Relaxed structures: P63/mmc Nb4AlC3(0001) on Fddd RuGa2(001)

7 cells of Nb4AlC3(0001) on 3 of RuGa2(001), with [1-540] along [010]; the film is strained by −1.6% and −1.7% in the plane and +1.4% along its normal. The learned potential PET-MAD placed the film on the substrate, for up to three pairs of terminations. DFT then relaxed up to 6 Å on each side of the interface, with the rest of the substrate held and the rest of the film rigid, and the same atoms of each slab alone.

The interface (7 Al, 21 C, 66 Ga, 28 Nb and 33 Ru atoms), relaxed in r2SCAN+rVV10:
155
Lattice="7.0631 4.0816 0 -7.0696 4.0816 0 0 0 48" pbc="T T F"
Ga -1.219 3.422 6.928
Ga 3.492 3.422 6.928
Ga -3.503 4.741 6.931
Ga 1.208 4.741 6.931
Ga 5.919 4.741 6.931
Ga 1.133 7.504 6.928
Ru 1.173 2.041 7.153
Ru -1.186 6.122 7.153
Ru 3.525 6.122 7.153
Ga -4.717 2.746 9.203
Ga -0.007 2.746 9.203
Ga 4.704 2.746 9.203
Ga -4.723 5.417 9.202
Ga -0.012 5.417 9.202
Ga 4.699 5.417 9.202
Ru -2.362 4.079 9.285
Ru 2.349 4.079 9.285
Ru 7.06 4.079 9.285
Ga -0.023 1.357 11.39
Ga -2.335 2.723 11.39
Ga 2.375 2.723 11.39
Ru -4.715 4.082 11.425
Ru -0.004 4.082 11.425
Ru 4.707 4.082 11.425
Ga -2.381 5.439 11.39
Ga 2.329 5.439 11.39
Ga 0.017 6.804 11.39
Ga 1.195 0.69 13.559
Ru -1.179 2.041 13.559
Ru 3.532 2.041 13.559
Ga -3.553 3.391 13.559
Ga 1.157 3.391 13.559
Ga 5.868 3.391 13.559
Ga -1.164 4.772 13.559
Ga 3.547 4.772 13.559
Ru 1.173 6.122 13.559
Ga -1.161 0.691 15.726
Ru -3.535 2.041 15.726
Ru 1.176 2.041 15.726
Ga -1.198 3.391 15.726
Ga 3.513 3.391 15.726
Ga -3.519 4.772 15.726
Ga 1.192 4.772 15.726
Ru -1.183 6.122 15.726
Ga 1.154 7.473 15.726
Ru 0 0 17.893
Ga 2.337 1.35 17.893
Ga -4.695 2.731 17.893
Ga 0.016 2.731 17.893
Ga 4.726 2.731 17.893
Ru -2.359 4.082 17.893
Ru 2.352 4.082 17.893
Ga -0.022 5.432 17.893
Ga 4.689 5.432 17.893
Ga -0.019 1.35 20.061
Ga -2.34 2.731 20.061
Ga 2.371 2.731 20.061
Ru -4.714 4.082 20.061
Ru -0.003 4.082 20.061
Ru 4.708 4.082 20.061
Ga -2.377 5.432 20.061
Ga 2.334 5.432 20.061
Ga 0.012 6.813 20.061
Ga 1.195 0.69 22.227
Ru -1.179 2.041 22.227
Ru 3.532 2.041 22.227
Ga -3.553 3.391 22.227
Ga 1.157 3.391 22.227
Ga 5.868 3.391 22.227
Ga -1.164 4.772 22.227
Ga 3.547 4.772 22.227
Ru 1.173 6.122 22.227
Ga -1.165 0.697 24.399
Ru -3.527 2.038 24.386
Ru 1.163 2.032 24.403
Ga -1.19 3.392 24.401
Ga 3.529 3.381 24.384
Ga -3.531 4.776 24.413
Ga 1.185 4.773 24.383
Ru -1.179 6.126 24.394
Ga 1.119 7.485 24.378
Ga -4.663 2.827 26.478
Ru 2.334 4.025 26.508
Ru -0.013 0.02 26.602
Ga 2.335 1.397 26.623
Ga -0.016 2.715 26.608
Ru -2.329 4.091 26.577
Ga 4.673 5.411 26.566
Ga -0.017 5.472 26.562
Ga -2.354 6.759 26.587
Ga 2.355 5.455 28.506
Ru -4.638 4.024 28.734
Ru 4.639 4.04 28.737
Ru -0.031 4.169 28.742
Ga -2.318 2.657 28.77
Ga 2.236 2.875 28.826
Ga 0.073 6.888 28.801
Ga 0.031 1.309 28.876
Ga -2.382 5.399 28.864
Nb 0.37 3.06 31.148
Nb 5.41 4.831 31.133
Nb 2.376 5.388 31.097
Nb 3.424 2.457 31.165
Nb -2.688 3.693 31.194
Nb -5.703 4.234 31.163
Nb -0.702 5.951 31.172
C 1.719 1.89 32.349
C -1.315 2.494 32.335
C -4.362 3.048 32.344
C 3.717 4.236 32.336
C 0.706 4.821 32.333
C -0.335 7.729 32.337
C -2.334 5.399 32.404
Nb 2.04 3.65 33.648
Nb 0.019 1.323 33.679
Nb -3.005 1.905 33.65
Nb 5.069 3.075 33.659
Nb -0.976 4.228 33.669
Nb -4.022 4.812 33.67
Nb 1.031 6.564 33.653
C 3.38 2.485 35.017
C 0.358 3.064 35.016
C -2.672 3.645 35.019
C -5.709 4.231 35.016
C 5.399 4.818 35.014
C 2.368 5.4 35.012
C -0.658 5.984 35.014
Nb 1.699 1.902 36.351
Nb -1.33 2.485 36.351
Nb -4.359 3.068 36.351
Nb 3.716 4.234 36.351
Nb 0.687 4.817 36.351
Nb -2.342 5.4 36.351
Nb -0.324 7.733 36.351
C 0.016 1.319 37.662
C -3.013 1.902 37.662
C 5.062 3.068 37.662
C 2.033 3.651 37.662
C -0.996 4.234 37.662
C -4.025 4.817 37.662
C 1.021 6.567 37.662
Nb 3.379 2.486 38.859
Nb 0.351 3.069 38.859
Nb -2.678 3.652 38.859
Nb -5.707 4.235 38.859
Nb 5.396 4.818 38.859
Nb 2.368 5.401 38.859
Nb -0.661 5.985 38.859
Al 1.706 1.91 41.09
Al -1.323 2.493 41.09
Al -4.352 3.076 41.09
Al 3.723 4.242 41.09
Al 0.694 4.825 41.09
Al -2.334 5.408 41.09
Al -0.317 7.741 41.09

The strained slab of P63/mmc Nb4AlC3(0001) alone (7 Al, 21 C and 28 Nb atoms), relaxed in r2SCAN+rVV10:
56
Lattice="7.0631 4.0816 0 -7.0696 4.0816 0 0 0 23.04" pbc="T T F"
Nb 3.366 2.464 6.581
Nb 0.337 3.047 6.581
Nb -2.692 3.63 6.581
Nb -5.721 4.213 6.581
Nb 5.383 4.796 6.581
Nb 2.354 5.38 6.581
Nb -0.675 5.963 6.581
C 1.689 1.88 7.728
C -1.34 2.463 7.728
C -4.369 3.046 7.728
C 3.706 4.212 7.728
C 0.677 4.796 7.728
C -2.352 5.379 7.728
C -0.335 7.711 7.728
Nb 0.009 1.3 9.06
Nb -3.019 1.883 9.06
Nb 5.055 3.049 9.06
Nb 2.026 3.632 9.06
Nb -1.002 4.215 9.06
Nb -4.031 4.798 9.06
Nb 1.015 6.548 9.06
C 3.37 2.464 10.415
C 0.341 3.047 10.415
C -2.688 3.63 10.415
C -5.717 4.213 10.415
C 5.387 4.796 10.415
C 2.358 5.379 10.415
C -0.671 5.962 10.415
Nb 1.692 1.883 11.749
Nb -1.337 2.467 11.749
Nb -4.366 3.05 11.749
Nb 3.709 4.216 11.749
Nb 0.68 4.799 11.749
Nb -2.349 5.382 11.749
Nb -0.332 7.714 11.749
C 0.009 1.301 13.061
C -3.02 1.884 13.061
C 5.055 3.05 13.061
C 2.026 3.633 13.061
C -1.003 4.216 13.061
C -4.032 4.799 13.061
C 1.014 6.548 13.061
Nb 3.372 2.468 14.257
Nb 0.343 3.051 14.257
Nb -2.686 3.634 14.257
Nb -5.715 4.217 14.257
Nb 5.389 4.8 14.257
Nb 2.36 5.383 14.257
Nb -0.668 5.966 14.257
Al 1.699 1.892 16.489
Al -1.33 2.475 16.489
Al -4.359 3.058 16.489
Al 3.716 4.224 16.489
Al 0.687 4.807 16.489
Al -2.342 5.39 16.489
Al -0.324 7.723 16.489

The interface (7 Al, 21 C, 66 Ga, 28 Nb and 33 Ru atoms), relaxed in r2SCAN+rVV10:
155
Lattice="7.0631 4.0816 0 -7.0696 4.0816 0 0 0 48" pbc="T T F"
Ga -1.219 3.422 7.024
Ga 3.492 3.422 7.024
Ga -3.503 4.741 7.027
Ga 1.208 4.741 7.027
Ga 5.919 4.741 7.027
Ga 1.133 7.504 7.024
Ru 1.173 2.041 7.249
Ru -1.186 6.122 7.249
Ru 3.525 6.122 7.249
Ga -4.717 2.746 9.298
Ga -0.007 2.746 9.298
Ga 4.704 2.746 9.298
Ga -4.723 5.417 9.298
Ga -0.012 5.417 9.298
Ga 4.699 5.417 9.298
Ru -2.362 4.079 9.381
Ru 2.349 4.079 9.381
Ru 7.06 4.079 9.381
Ga -0.023 1.357 11.486
Ga -2.335 2.723 11.486
Ga 2.375 2.723 11.486
Ru -4.715 4.082 11.521
Ru -0.004 4.082 11.521
Ru 4.707 4.082 11.521
Ga -2.381 5.439 11.486
Ga 2.329 5.439 11.486
Ga 0.017 6.804 11.486
Ga 1.195 0.69 13.655
Ru -1.179 2.041 13.655
Ru 3.532 2.041 13.655
Ga -3.553 3.391 13.655
Ga 1.157 3.391 13.655
Ga 5.868 3.391 13.655
Ga -1.164 4.772 13.655
Ga 3.547 4.772 13.655
Ru 1.173 6.122 13.655
Ga -1.161 0.691 15.822
Ru -3.535 2.041 15.822
Ru 1.176 2.041 15.822
Ga -1.198 3.391 15.822
Ga 3.513 3.391 15.822
Ga -3.519 4.772 15.822
Ga 1.192 4.772 15.822
Ru -1.183 6.122 15.822
Ga 1.154 7.473 15.822
Ru 0 0 17.989
Ga 2.337 1.35 17.989
Ga -4.695 2.731 17.989
Ga 0.016 2.731 17.989
Ga 4.726 2.731 17.989
Ru -2.359 4.082 17.989
Ru 2.352 4.082 17.989
Ga -0.022 5.432 17.989
Ga 4.689 5.432 17.989
Ga -0.019 1.35 20.156
Ga -2.34 2.731 20.156
Ga 2.371 2.731 20.156
Ru -4.714 4.082 20.156
Ru -0.003 4.082 20.156
Ru 4.708 4.082 20.156
Ga -2.377 5.432 20.156
Ga 2.334 5.432 20.156
Ga 0.012 6.813 20.156
Ga 1.195 0.69 22.323
Ru -1.179 2.041 22.323
Ru 3.532 2.041 22.323
Ga -3.553 3.391 22.323
Ga 1.157 3.391 22.323
Ga 5.868 3.391 22.323
Ga -1.164 4.772 22.323
Ga 3.547 4.772 22.323
Ru 1.173 6.122 22.323
Ga -1.182 0.695 24.488
Ru 1.173 2.05 24.49
Ga -1.178 3.386 24.489
Ga 3.507 3.383 24.498
Ga -3.503 4.764 24.48
Ga 1.195 4.781 24.496
Ru -1.185 6.12 24.495
Ru 3.532 6.117 24.487
Ga 1.136 7.481 24.478
Ga 2.347 1.393 26.608
Ru 7.032 4.083 26.645
Ga 2.359 6.784 26.609
Ga 0 2.725 26.697
Ga 4.745 2.744 26.677
Ru -2.33 4.075 26.653
Ru 2.352 4.093 26.691
Ga -0.032 5.411 26.68
Ga 4.693 5.435 26.694
Ru -4.722 4.091 28.639
Ga 2.276 2.707 28.848
Ga 0.018 1.243 28.879
Ga -2.368 2.839 28.879
Ru 4.736 4.059 28.927
Ga -2.456 5.452 28.855
Ga 2.43 5.464 28.858
Ga 0.086 6.798 28.851
Ru -0.01 4.095 28.965
Al 0.484 2.566 31.142
Al 3.538 2.977 31.122
Al 6.238 3.628 31.141
Al -4.757 4.088 31.077
Al 1.066 5.279 31.143
Al 4.347 5.644 31.12
Al -1.58 4.431 31.159
Nb -1.011 1.189 33.377
Nb 2.023 1.771 33.358
Nb -3.043 3.479 33.365
Nb 2.987 4.685 33.376
Nb -2.034 6.405 33.372
Nb 0.968 7.012 33.363
Nb -0.017 4.089 33.458
C 0.668 0.595 34.578
C -1.374 2.915 34.609
C 1.679 3.499 34.606
C 4.691 4.089 34.577
C -3.385 5.242 34.578
C -0.361 5.85 34.608
C 2.661 6.426 34.582
Nb -2.708 1.758 35.898
Nb 0.326 2.339 35.908
Nb 3.353 2.924 35.896
Nb -4.727 4.091 35.883
Nb -1.705 4.674 35.907
Nb 1.332 5.263 35.907
Nb -0.691 7.592 35.897
C -1.027 1.175 37.25
C 2.001 1.758 37.25
C -3.048 3.507 37.25
C -0.02 4.09 37.25
C 3.008 4.674 37.25
C -2.041 6.423 37.25
C 0.987 7.006 37.25
Nb 0.658 0.594 38.565
Nb -1.363 2.926 38.565
Nb 1.665 3.509 38.565
Nb 4.693 4.092 38.565
Nb -3.384 5.258 38.565
Nb -0.356 5.841 38.565
Nb 2.672 6.424 38.565
C -2.711 1.757 39.957
C 0.317 2.34 39.957
C 3.345 2.923 39.957
C -4.732 4.09 39.957
C -1.704 4.673 39.957
C 1.324 5.256 39.957
C -0.696 7.588 39.957
Nb -1.026 1.175 41.081
Nb 2.002 1.758 41.081
Nb -3.047 3.507 41.081
Nb -0.019 4.09 41.081
Nb 3.009 4.673 41.081
Nb -2.04 6.422 41.081
Nb 0.988 7.005 41.081

The strained slab of P63/mmc Nb4AlC3(0001) alone (7 Al, 21 C and 28 Nb atoms), relaxed in r2SCAN+rVV10:
56
Lattice="7.0631 4.0816 0 -7.0696 4.0816 0 0 0 23.04" pbc="T T F"
Al -2.724 1.764 6.533
Al 0.304 2.348 6.534
Al 3.332 2.931 6.533
Al -4.745 4.097 6.534
Al -1.717 4.68 6.534
Al 1.311 5.263 6.534
Al -0.71 7.595 6.533
Nb -1.033 1.175 8.79
Nb 1.995 1.758 8.79
Nb -3.054 3.507 8.79
Nb -0.026 4.09 8.79
Nb 3.002 4.673 8.79
Nb -2.047 6.423 8.79
Nb 0.981 7.006 8.79
C 0.651 0.591 10.006
C -1.37 2.924 10.006
C 1.658 3.507 10.006
C 4.686 4.09 10.006
C -3.391 5.256 10.006
C -0.363 5.839 10.006
C 2.665 6.422 10.006
Nb -2.704 1.756 11.313
Nb 0.324 2.339 11.313
Nb 3.352 2.922 11.313
Nb -4.724 4.088 11.313
Nb -1.697 4.671 11.313
Nb 1.332 5.255 11.313
Nb -0.689 7.587 11.313
C -1.029 1.178 12.659
C 1.999 1.761 12.659
C -3.05 3.51 12.659
C -0.022 4.093 12.659
C 3.006 4.676 12.659
C -2.043 6.425 12.659
C 0.985 7.008 12.659
Nb 0.656 0.596 13.974
Nb -1.365 2.928 13.974
Nb 1.663 3.511 13.974
Nb 4.691 4.095 13.974
Nb -3.386 5.261 13.974
Nb -0.358 5.844 13.974
Nb 2.67 6.427 13.974
C -2.713 1.76 15.366
C 0.315 2.343 15.366
C 3.343 2.926 15.366
C -4.734 4.092 15.366
C -1.706 4.675 15.366
C 1.322 5.258 15.366
C -0.698 7.591 15.366
Nb -1.028 1.177 16.491
Nb 2 1.76 16.491
Nb -3.049 3.509 16.491
Nb -0.021 4.093 16.491
Nb 3.007 4.676 16.491
Nb -2.042 6.425 16.491
Nb 0.986 7.008 16.491
